Relaxed structures: Fm-3m CdF2(111) on I4/mmm Na3PaF8(112)

4 cells of CdF2(111) on 1 of Na3PaF8(112), with [1-21] along [11-1]; the film is strained by −0.2% and −0.4% in the plane and +0.6% along its normal. The learned potential PET-MAD placed the film on the substrate, for up to three pairs of terminations. DFT then relaxed up to 6 Å on each side of the interface, with the rest of the substrate held and the rest of the film rigid, and the same atoms of each slab alone.

The interface (24 Cd, 96 F, 18 Na and 6 Pa atoms), relaxed in r2SCAN+rVV10:
144
Lattice="6.5617 0 0 0 7.5884 0 0 0 50.4" pbc="T T F"
F 2.172 7.58 6.54
F 3.271 5.747 8.035
F 6.538 7.58 7.982
F 3.278 1.815 8.053
Pa 2.108 7.574 8.604
Na 2.339 3.78 8.741
Na 5.382 1.728 8.882
Na 5.384 5.836 8.869
F 1.041 1.926 9.283
F 1.04 5.641 9.273
F 4.574 3.798 9.617
F 4.155 7.566 9.604
F 1.931 7.577 10.828
F 2.357 3.81 10.994
F 5.404 1.951 11.192
F 5.415 5.643 11.191
Na 1.069 1.884 11.813
Na 1.074 5.694 11.815
Na 4.271 0 11.899
Pa 4.39 3.802 11.857
F 3.271 2.012 12.579
F 6.481 3.793 12.593
F 3.276 5.589 12.589
F 6.539 0 12.765
F 4.351 3.794 14.08
F 4.462 0 14.237
F 1.018 1.801 14.235
F 1.018 5.788 14.235
Pa 6.542 0 14.97
Na 3.261 1.897 14.97
Na 6.542 3.794 14.97
Na 3.261 5.691 14.97
F 2.059 0 15.703
F 5.503 1.801 15.706
F 5.503 5.788 15.706
F 2.171 3.794 15.861
F 6.545 0 17.175
F 3.212 1.994 17.33
F 0.094 3.794 17.333
F 3.212 5.595 17.33
Na 2.174 0 18.066
Na 5.455 1.897 18.066
Pa 2.174 3.794 18.066
Na 5.455 5.691 18.066
F 1.135 1.994 18.802
F 4.253 3.794 18.799
F 1.135 5.595 18.802
F 4.365 0 18.957
F 2.164 3.793 20.278
F 2.298 -0.001 20.432
F 5.383 1.806 20.443
F 5.383 5.781 20.439
Na 1.079 1.891 21.163
Na 4.313 3.793 21.184
Na 1.079 5.697 21.162
Pa 4.369 7.586 21.182
F 3.318 1.782 21.943
F 3.317 5.803 21.938
F 6.457 7.586 21.882
F 6.47 3.798 22.064
F 4.427 7.584 23.384
F 0.99 2.039 23.522
F 0.994 5.553 23.526
F 4.426 3.798 23.613
Pa 6.505 3.796 24.253
Na 0.051 0.002 24.37
Na 3.214 1.793 24.391
Na 3.215 5.796 24.393
F 5.521 1.999 25.075
F 1.982 3.795 25.1
F 5.524 5.593 25.08
F 2.132 0.001 25.179
F 6.485 3.796 26.551
F 3.288 1.974 26.725
F 3.289 5.616 26.726
F 6.423 0.003 26.751
Cd 2.109 0.002 27.368
Cd 5.39 1.847 27.521
Cd 2.23 3.795 27.513
Cd 5.39 5.746 27.522
F 1.016 1.97 28.205
F 1.016 5.622 28.204
F 4.243 0.003 28.291
F 4.451 3.797 28.3
F 2.069 0.001 29.741
F 5.413 1.869 29.836
F 2.168 3.795 29.814
F 5.415 5.718 29.837
Cd 4.287 0 30.591
Cd 1.036 1.889 30.565
Cd 4.335 3.795 30.603
Cd 1.037 5.701 30.565
F 6.519 3.796 31.348
F 6.505 0 31.375
F 3.21 1.886 31.356
F 3.211 5.701 31.358
F 4.307 0.002 32.903
F 1.026 1.899 32.903
F 4.307 3.796 32.903
F 1.026 5.693 32.903
Cd 6.494 0.002 33.688
Cd 3.213 1.899 33.688
Cd 6.494 3.796 33.688
Cd 3.213 5.693 33.688
F 2.119 0.001 34.47
F 5.4 1.898 34.47
F 2.119 3.795 34.47
F 5.4 5.692 34.47
F 6.494 0.002 36.027
F 3.213 1.899 36.027
F 6.494 3.796 36.027
F 3.213 5.693 36.027
Cd 2.119 0.002 36.811
Cd 5.4 1.899 36.811
Cd 2.119 3.796 36.811
Cd 5.4 5.693 36.811
F 4.307 0.001 37.594
F 1.026 1.898 37.594
F 4.307 3.795 37.594
F 1.026 5.692 37.594
F 2.118 0.001 39.134
F 5.399 1.898 39.134
F 2.118 3.795 39.134
F 5.399 5.692 39.134
Cd 4.306 0.001 39.923
Cd 1.025 1.898 39.923
Cd 4.306 3.795 39.923
Cd 1.025 5.692 39.923
F 6.495 0.001 40.69
F 3.214 1.898 40.69
F 6.495 3.795 40.69
F 3.214 5.692 40.69
F 4.304 0.004 42.235
F 1.024 1.901 42.235
F 4.304 3.798 42.235
F 1.024 5.695 42.235
Cd 6.493 0.003 43.036
Cd 3.212 1.9 43.036
Cd 6.493 3.797 43.036
Cd 3.212 5.694 43.036
F 2.116 0.003 43.823
F 5.397 1.9 43.823
F 2.116 3.797 43.823
F 5.397 5.694 43.823

The slab of I4/mmm Na3PaF8(112) alone (48 F, 18 Na and 6 Pa atoms), relaxed in r2SCAN+rVV10:
72
Lattice="6.5617 0 0 0 7.5884 0 0 0 33.6" pbc="T T F"
F 2.172 7.58 6.819
F 3.278 1.815 8.333
F 3.271 5.747 8.315
F 6.538 7.58 8.261
Pa 2.108 7.574 8.883
Na 2.339 3.78 9.02
Na 5.384 5.836 9.149
Na 5.382 1.728 9.162
F 1.041 1.926 9.562
F 1.04 5.641 9.552
F 4.574 3.798 9.896
F 4.155 7.566 9.884
F 1.931 7.577 11.108
F 2.357 3.81 11.273
F 5.404 1.951 11.471
F 5.415 5.643 11.47
Na 1.069 1.884 12.092
Pa 4.39 3.802 12.136
Na 1.074 5.694 12.094
Na 4.271 0 12.178
F 3.271 2.012 12.858
F 6.481 3.793 12.872
F 3.276 5.589 12.868
F 6.539 0 13.045
F 4.351 3.794 14.359
F 4.462 0 14.517
F 1.018 1.801 14.514
F 1.018 5.788 14.514
Pa 6.542 0 15.25
Na 3.261 1.897 15.25
Na 6.542 3.794 15.25
Na 3.261 5.691 15.25
F 2.059 0 15.983
F 5.503 1.801 15.986
F 5.503 5.788 15.986
F 2.171 3.794 16.14
F 6.545 0 17.455
F 3.212 1.994 17.609
F 0.094 3.794 17.612
F 3.212 5.595 17.609
Na 2.174 0 18.345
Na 5.455 1.897 18.345
Pa 2.174 3.794 18.345
Na 5.455 5.691 18.345
F 1.135 1.994 19.081
F 4.253 3.794 19.078
F 1.135 5.595 19.081
F 4.365 0 19.236
F 2.181 3.798 20.535
F 2.258 0 20.724
F 5.431 1.78 20.729
F 5.432 5.806 20.729
Na 4.438 3.795 21.43
Pa 4.334 7.586 21.438
Na 1.084 1.905 21.518
Na 1.084 5.687 21.516
F 3.325 1.828 22.124
F 3.324 5.759 22.123
F 6.354 0 22.285
F 0.232 3.798 22.491
F 4.154 0 23.669
F 4.598 3.804 23.707
F 1.089 1.868 24.028
F 1.09 5.734 24.025
Na 3.348 2.054 24.426
Na 3.347 5.547 24.428
Na 6.343 0.007 24.577
Pa 0.064 3.803 24.708
F 2.203 3.802 25.231
F 5.453 2.01 25.276
F 5.455 5.595 25.278
F 0.094 3.803 26.754

The strained slab of Fm-3m CdF2(111) alone (24 Cd and 48 F atoms), relaxed in r2SCAN+rVV10:
72
Lattice="6.5617 0 0 0 7.5884 0 0 0 30.24" pbc="T T F"
F 6.487 0 6.558
F 3.207 1.896 6.556
F 6.487 3.795 6.556
F 3.206 5.691 6.557
Cd 2.113 0 7.343
Cd 5.393 1.898 7.343
Cd 2.112 3.794 7.342
Cd 5.393 5.691 7.343
F 4.3 0 8.12
F 1.019 1.897 8.121
F 4.299 3.795 8.12
F 1.019 5.691 8.12
F 2.11 -0.001 9.672
F 5.391 1.897 9.672
F 2.11 3.793 9.671
F 5.39 5.691 9.671
Cd 4.298 0 10.451
Cd 1.017 1.897 10.451
Cd 4.298 3.794 10.451
Cd 1.016 5.69 10.45
F 6.485 -0.001 11.228
F 3.204 1.897 11.228
F 6.485 3.793 11.228
F 3.204 5.692 11.228
F 4.296 -0.001 12.773
F 1.015 1.896 12.773
F 4.296 3.794 12.773
F 1.015 5.691 12.773
Cd 6.483 -0.001 13.558
Cd 3.202 1.897 13.558
Cd 6.483 3.794 13.558
Cd 3.202 5.691 13.558
F 5.389 1.896 14.34
F 2.108 3.793 14.34
F 5.389 5.69 14.34
F 2.108 7.587 14.34
F 6.483 -0.001 15.897
F 3.202 1.896 15.897
F 6.483 3.794 15.897
F 3.202 5.691 15.897
Cd 2.108 -0.001 16.681
Cd 5.389 1.897 16.681
Cd 2.108 3.794 16.681
Cd 5.389 5.691 16.681
F 1.015 1.896 17.464
F 4.296 3.793 17.464
F 1.015 5.69 17.464
F 4.296 7.587 17.464
F 5.388 1.895 19.004
F 2.107 3.792 19.004
F 5.388 5.69 19.004
F 2.107 7.587 19.004
Cd 1.014 1.896 19.793
Cd 4.295 3.793 19.793
Cd 1.014 5.69 19.793
Cd 4.295 7.587 19.793
F 3.203 1.896 20.56
F 6.484 3.793 20.56
F 3.203 5.69 20.56
F 6.484 7.587 20.56
F 4.293 0.001 22.105
F 1.013 1.898 22.105
F 4.293 3.795 22.105
F 1.013 5.692 22.105
Cd 6.482 0.001 22.906
Cd 3.201 1.898 22.906
Cd 6.482 3.795 22.906
Cd 3.201 5.692 22.906
F 2.105 0.001 23.693
F 5.386 1.898 23.693
F 2.105 3.795 23.693
F 5.386 5.692 23.693
